Relaxed structures: P4/nmm LaCuOS(001) on F-43m CdSe(100)

5 cells of LaCuOS(001) on 4 of CdSe(100), with [120] along [01-1]; the film is strained by −2.5% and −2.5% in the plane and +2.7% along its normal. The learned potential PET-MAD placed the film on the substrate, for up to three pairs of terminations. DFT then relaxed up to 6 Å on each side of the interface, with the rest of the substrate held and the rest of the film rigid, and the same atoms of each slab alone.

The interface (32 Cd, 30 Cu, 30 La, 30 O, 30 S and 32 Se atoms), relaxed in r2SCAN+rVV10:
184
Lattice="0 8.6421 0 -8.6421 0 0 0 0 64" pbc="T T F"
Cd -4.329 4.314 7.483
Cd -0.008 8.635 7.483
Se -2.452 -0.001 7.601
Se -6.773 4.32 7.601
Se -1.885 4.318 7.601
Se -6.206 8.639 7.601
Cd -6.486 2.158 9.158
Cd -2.165 2.159 9.161
Cd -6.486 6.48 9.161
Cd -2.165 6.479 9.158
Se -0.004 2.148 10.709
Se -4.327 2.174 10.709
Se -4.325 6.469 10.709
Se -0.006 6.495 10.709
Cd -4.321 0 12.225
Cd 0 0 12.225
Cd -4.321 4.321 12.225
Cd 0 4.321 12.225
Se -6.482 0 13.753
Se -2.16 0 13.753
Se -6.482 4.321 13.753
Se -2.16 4.321 13.753
Cd -6.482 2.16 15.281
Cd -2.16 2.16 15.281
Cd -6.482 6.482 15.281
Cd -2.16 6.482 15.281
Se -4.321 2.16 16.808
Se 0 2.16 16.808
Se -4.321 6.482 16.808
Se 0 6.482 16.808
Cd -4.321 0 18.336
Cd 0 0 18.336
Cd -4.321 4.321 18.336
Cd 0 4.321 18.336
Se -6.482 0 19.864
Se -2.16 0 19.864
Se -6.482 4.321 19.864
Se -2.16 4.321 19.864
Cd -6.482 2.16 21.392
Cd -2.16 2.16 21.392
Cd -6.482 6.482 21.392
Cd -2.16 6.482 21.392
Se -4.321 2.16 22.919
Se 0 2.16 22.919
Se -4.321 6.482 22.919
Se 0 6.482 22.919
Cd -4.321 0 24.447
Cd 0 0 24.447
Cd -4.321 4.321 24.447
Cd 0 4.321 24.447
Se -2.162 8.562 25.94
Se -6.492 4.319 25.995
Se -2.149 4.265 25.976
Se -6.477 8.627 25.966
Cd -2.204 2.03 27.454
Cd -6.317 2.119 27.502
Cd -2.357 6.418 27.52
Cd -6.537 6.478 27.557
Se -4.224 2.871 28.949
Se -8.546 1.269 29.002
Se -0.129 6.289 28.976
Se -4.408 6.949 29.039
Cd -0.074 3.77 29.476
Cd -4.404 0.655 30.338
Cu -7.384 0.429 31.024
Cu -1.149 1.728 31.109
Cu -4.871 3.617 31.194
Cu -3.324 6.962 31.218
Cu -8.571 5.6 31.308
S -2.431 0.182 32.103
S -5.951 1.855 32.112
S -0.663 3.679 32.203
S -7.585 7.254 32.339
S -4.134 5.295 32.396
La -6.73 4.535 33.946
La -8.46 1.049 34.018
La -3.271 2.79 33.956
La -1.57 6.245 33.989
La -5.034 7.956 33.963
O -6.736 0.194 35.304
O -4.15 1.058 35.255
O -1.558 1.925 35.274
O -7.59 2.795 35.276
O -5.007 3.642 35.253
O -2.411 4.505 35.302
O -8.467 5.378 35.264
O -5.884 6.24 35.3
O -3.296 7.112 35.278
O -0.706 7.974 35.315
La -2.437 0.199 36.596
La -5.863 1.929 36.587
La -0.68 3.652 36.591
La -4.15 5.371 36.583
La -7.61 7.099 36.602
S -8.468 1.057 38.238
S -3.283 2.786 38.238
S -6.74 4.514 38.238
S -1.555 6.242 38.238
S -5.011 7.971 38.238
Cu -6.741 0.192 39.634
Cu -4.147 1.056 39.635
Cu -1.556 1.92 39.634
Cu -7.604 2.785 39.635
Cu -5.013 3.648 39.634
Cu -2.419 4.513 39.635
Cu -8.47 5.377 39.634
Cu -5.876 6.242 39.635
Cu -3.285 7.105 39.634
Cu -0.691 7.97 39.635
S -2.418 0.192 41.034
S -5.875 1.921 41.034
S -0.69 3.649 41.034
S -4.147 5.378 41.034
S -7.604 7.106 41.034
La -8.468 1.058 42.677
La -3.282 2.786 42.677
La -6.739 4.515 42.677
La -1.554 6.243 42.677
La -5.011 7.972 42.677
O -6.739 0.192 43.984
O -4.147 1.058 43.983
O -1.554 1.921 43.984
O -7.603 2.787 43.983
O -5.011 3.649 43.984
O -2.418 4.515 43.983
O -8.468 5.378 43.984
O -5.875 6.244 43.983
O -3.282 7.106 43.984
O -0.69 7.972 43.983
La -2.419 0.192 45.29
La -5.876 1.921 45.29
La -0.691 3.649 45.29
La -4.148 5.378 45.29
La -7.605 7.106 45.29
S -8.468 1.057 46.933
S -3.283 2.786 46.933
S -6.74 4.514 46.933
S -1.555 6.242 46.933
S -5.011 7.971 46.933
Cu -6.741 0.192 48.329
Cu -4.147 1.056 48.331
Cu -1.556 1.92 48.329
Cu -7.604 2.785 48.331
Cu -5.013 3.648 48.329
Cu -2.419 4.513 48.331
Cu -8.47 5.377 48.329
Cu -5.876 6.242 48.331
Cu -3.285 7.105 48.329
Cu -0.691 7.97 48.331
S -2.418 0.192 49.729
S -5.875 1.921 49.729
S -0.69 3.649 49.729
S -4.147 5.378 49.729
S -7.604 7.106 49.729
La -8.467 1.056 51.347
La -3.281 2.785 51.347
La -6.738 4.513 51.347
La -1.553 6.242 51.347
La -5.01 7.97 51.347
O -6.739 0.19 52.653
O -4.145 1.055 52.665
O -1.554 1.919 52.653
O -7.602 2.783 52.665
O -5.011 3.647 52.653
O -2.417 4.512 52.665
O -8.467 5.375 52.653
O -5.873 6.24 52.665
O -3.282 7.104 52.653
O -0.688 7.968 52.665
La -2.419 0.188 53.95
La -5.876 1.917 53.95
La -0.691 3.645 53.95
La -4.148 5.373 53.95
La -7.604 7.102 53.95
S -8.466 1.056 55.702
S -3.281 2.784 55.702
S -6.737 4.513 55.702
S -1.552 6.241 55.702
S -5.009 7.97 55.702
Cu -4.139 1.051 56.554
Cu -7.596 2.78 56.554
Cu -2.411 4.508 56.554
Cu -5.868 6.237 56.554
Cu -0.683 7.965 56.554

The strained slab of P4/nmm LaCuOS(001) alone (30 Cu, 30 La, 30 O and 30 S atoms), relaxed in r2SCAN+rVV10:
120
Lattice="0 8.6421 0 -8.6421 0 0 0 0 38.4" pbc="T T F"
Cu -6.725 0.186 6.599
Cu -1.548 1.919 6.599
Cu -4.998 3.644 6.599
Cu -8.458 5.374 6.599
Cu -3.275 7.104 6.599
S -2.407 0.188 7.435
S -5.863 1.916 7.435
S -0.678 3.644 7.435
S -4.135 5.373 7.435
S -7.592 7.101 7.434
La -8.459 1.05 9.202
La -3.274 2.778 9.204
La -6.73 4.506 9.202
La -1.546 6.235 9.202
La -5.002 7.963 9.203
O -6.73 0.186 10.503
O -4.136 1.05 10.521
O -1.544 1.914 10.504
O -7.593 2.778 10.519
O -5.001 3.643 10.504
O -2.408 4.507 10.52
O -8.458 5.371 10.503
O -5.865 6.235 10.52
O -3.273 7.099 10.504
O -0.679 7.963 10.519
La -2.408 0.185 11.818
La -5.866 1.914 11.818
La -0.68 3.642 11.818
La -4.137 5.37 11.818
La -7.594 7.099 11.818
S -8.457 1.049 13.458
S -3.272 2.777 13.458
S -6.729 4.506 13.458
S -1.543 6.234 13.458
S -5 7.962 13.458
Cu -6.73 0.183 14.854
Cu -4.136 1.048 14.856
Cu -1.545 1.912 14.854
Cu -7.593 2.776 14.856
Cu -5.002 3.64 14.854
Cu -2.408 4.505 14.856
Cu -8.459 5.368 14.854
Cu -5.865 6.233 14.856
Cu -3.273 7.097 14.854
Cu -0.679 7.962 14.856
S -2.407 0.184 16.254
S -5.864 1.912 16.254
S -0.679 3.641 16.254
S -4.136 5.369 16.254
S -7.592 7.098 16.254
La -8.456 1.05 17.897
La -3.271 2.778 17.897
La -6.728 4.506 17.897
La -1.543 6.235 17.897
La -5 7.963 17.897
O -6.728 0.184 19.204
O -4.135 1.05 19.203
O -1.543 1.912 19.204
O -7.592 2.779 19.203
O -5 3.641 19.204
O -2.407 4.507 19.203
O -8.456 5.369 19.204
O -5.864 6.235 19.203
O -3.271 7.098 19.204
O -0.678 7.964 19.203
La -2.408 0.184 20.51
La -5.865 1.912 20.51
La -0.68 3.641 20.51
La -4.136 5.369 20.51
La -7.593 7.098 20.51
S -8.457 1.049 22.154
S -3.272 2.777 22.154
S -6.729 4.506 22.154
S -1.543 6.234 22.154
S -5 7.962 22.154
Cu -6.73 0.183 23.55
Cu -1.545 1.912 23.55
Cu -5.002 3.64 23.55
Cu -8.459 5.368 23.55
Cu -3.273 7.097 23.55
Cu -4.136 1.048 23.551
Cu -7.593 2.776 23.551
Cu -2.408 4.505 23.551
Cu -5.865 6.233 23.551
Cu -0.679 7.962 23.551
S -2.407 0.184 24.949
S -5.864 1.912 24.949
S -0.679 3.641 24.949
S -4.136 5.369 24.949
S -7.592 7.098 24.949
La -8.455 1.048 26.567
La -3.27 2.776 26.567
La -6.727 4.505 26.567
La -1.542 6.233 26.567
La -4.998 7.962 26.567
O -6.728 0.182 27.873
O -4.134 1.046 27.885
O -1.543 1.91 27.873
O -7.591 2.775 27.885
O -5 3.639 27.873
O -2.405 4.503 27.885
O -8.456 5.367 27.873
O -5.862 6.232 27.885
O -3.271 7.096 27.873
O -0.677 7.96 27.885
La -2.408 0.18 29.17
La -5.865 1.908 29.17
La -0.679 3.636 29.17
La -4.136 5.365 29.17
La -7.593 7.093 29.17
S -8.455 1.048 30.922
S -3.269 2.776 30.922
S -6.726 4.505 30.922
S -1.541 6.233 30.922
S -4.998 7.961 30.922
Cu -4.128 1.043 31.774
Cu -7.585 2.771 31.774
Cu -2.4 4.5 31.774
Cu -5.857 6.228 31.774
Cu -0.671 7.957 31.774

The interface (32 Cd, 30 Cu, 30 La, 30 O, 30 S and 32 Se atoms), relaxed in r2SCAN+rVV10:
184
Lattice="0 8.6421 0 -8.6421 0 0 0 0 64.8" pbc="T T F"
Se -6.499 4.314 6.798
Se -2.178 8.635 6.798
Cd -2.158 1.644 8.671
Cd -6.486 2.676 8.682
Cd -6.479 5.965 8.671
Cd -2.165 6.997 8.682
Se -4.322 2.162 10.128
Se -0.007 2.163 10.135
Se -4.329 6.485 10.135
Se -0.001 6.483 10.128
Cd -8.619 0.001 11.675
Cd -4.342 0.005 11.678
Cd -4.298 4.322 11.675
Cd -0.021 4.327 11.678
Se -6.482 0 13.196
Se -2.16 0 13.196
Se -6.482 4.321 13.196
Se -2.16 4.321 13.196
Cd -6.482 2.16 14.724
Cd -2.16 2.16 14.724
Cd -6.482 6.482 14.724
Cd -2.16 6.482 14.724
Se -4.321 2.16 16.252
Se 0 2.16 16.252
Se -4.321 6.482 16.252
Se 0 6.482 16.252
Cd -4.321 0 17.779
Cd 0 0 17.779
Cd -4.321 4.321 17.779
Cd 0 4.321 17.779
Se -6.482 0 19.307
Se -2.16 0 19.307
Se -6.482 4.321 19.307
Se -2.16 4.321 19.307
Cd -6.482 2.16 20.835
Cd -2.16 2.16 20.835
Cd -6.482 6.482 20.835
Cd -2.16 6.482 20.835
Se -4.321 2.16 22.363
Se 0 2.16 22.363
Se -4.321 6.482 22.363
Se 0 6.482 22.363
Cd -4.321 0 23.89
Cd 0 0 23.89
Cd -4.321 4.321 23.89
Cd 0 4.321 23.89
Se -6.482 0 25.418
Se -2.16 0 25.418
Se -6.482 4.321 25.418
Se -2.16 4.321 25.418
Cd -6.763 2.167 26.836
Cd -2.172 2.162 26.885
Cd -6.469 6.45 27.041
Cd -2.072 6.476 27.009
Se -4.484 2.356 28.062
Se -0.107 2.147 28.482
Se -8.621 6.076 28.654
Se -4.222 6.667 28.685
Cd -8.207 8.43 29.528
Cd -3.955 4.299 29.766
Cd -4.168 0.493 29.933
Cd -0.056 3.611 30.849
Se -2.545 2.423 31.074
Se -6.457 0.703 31.164
Cu -7.12 2.407 32.676
Cu -3.59 3.767 32.689
Cu -0.059 5.52 32.714
Cu -5.537 7.829 32.716
Cu -2.075 0.895 32.837
S -1.967 4.989 33.564
S -7.113 6.611 33.682
S -3.656 8.332 33.739
S -0.206 1.541 33.794
S -5.421 3.286 33.793
La -6.263 0.645 35.444
La -4.548 5.816 35.383
La -1.081 7.547 35.392
La -2.809 2.365 35.485
La -7.982 4.075 35.452
O -1.94 0.62 36.75
O -3.674 4.105 36.743
O -0.221 5.823 36.724
O -2.804 6.676 36.724
O -5.402 7.54 36.721
O -7.993 8.408 36.74
O -4.537 1.495 36.785
O -7.124 2.357 36.775
O -1.082 3.228 36.789
O -6.263 4.957 36.769
La -1.945 4.971 38.047
La -7.132 6.683 38.034
La -3.672 8.389 38.038
La -0.215 1.484 38.059
La -5.396 3.237 38.065
S -6.265 0.632 39.719
S -2.808 2.36 39.719
S -7.993 4.089 39.719
S -4.536 5.817 39.719
S -1.079 7.545 39.719
Cu -1.942 0.633 41.115
Cu -4.536 1.496 41.117
Cu -7.128 2.362 41.115
Cu -1.079 3.224 41.117
Cu -3.671 4.09 41.115
Cu -6.264 4.953 41.117
Cu -0.214 5.819 41.115
Cu -2.807 6.681 41.117
Cu -5.399 7.547 41.115
Cu -7.992 8.41 41.117
S -0.215 1.495 42.515
S -5.4 3.224 42.515
S -1.943 4.952 42.515
S -7.128 6.681 42.515
S -3.671 8.409 42.515
La -6.266 0.631 44.158
La -2.809 2.359 44.158
La -7.994 4.088 44.158
La -4.537 5.816 44.158
La -1.08 7.545 44.158
O -1.943 0.631 45.466
O -4.538 1.495 45.464
O -7.128 2.359 45.466
O -1.081 3.224 45.464
O -3.672 4.088 45.466
O -6.266 4.952 45.464
O -0.215 5.816 45.466
O -2.809 6.68 45.464
O -5.4 7.545 45.466
O -7.995 8.409 45.464
La -0.215 1.496 46.771
La -5.4 3.225 46.771
La -1.943 4.953 46.771
La -7.128 6.682 46.771
La -3.672 8.41 46.771
S -6.265 0.632 48.415
S -2.808 2.36 48.415
S -7.993 4.089 48.415
S -4.536 5.817 48.415
S -1.079 7.545 48.415
Cu -1.942 0.633 49.811
Cu -4.536 1.496 49.812
Cu -7.128 2.362 49.811
Cu -1.079 3.224 49.812
Cu -3.671 4.09 49.811
Cu -6.264 4.953 49.812
Cu -0.214 5.819 49.811
Cu -2.807 6.681 49.812
Cu -5.399 7.547 49.811
Cu -7.992 8.41 49.812
S -0.215 1.495 51.211
S -5.4 3.224 51.211
S -1.943 4.952 51.211
S -7.128 6.681 51.211
S -3.671 8.409 51.211
La -6.264 0.63 52.828
La -2.807 2.358 52.828
La -7.992 4.087 52.828
La -4.535 5.815 52.828
La -1.079 7.544 52.828
O -1.941 0.631 54.134
O -4.534 1.494 54.146
O -7.126 2.359 54.134
O -1.077 3.222 54.146
O -3.67 4.088 54.134
O -6.263 4.951 54.146
O -0.213 5.816 54.134
O -2.806 6.679 54.146
O -5.398 7.545 54.134
O -7.991 8.407 54.146
La -0.21 1.496 55.431
La -5.396 3.225 55.431
La -1.939 4.953 55.431
La -7.124 6.682 55.431
La -3.667 8.41 55.431
S -6.264 0.629 57.183
S -2.807 2.358 57.183
S -7.992 4.086 57.183
S -4.535 5.815 57.183
S -1.079 7.543 57.183
Cu -4.531 1.488 58.035
Cu -1.074 3.216 58.035
Cu -6.259 4.945 58.035
Cu -2.802 6.673 58.035
Cu -7.987 8.402 58.035
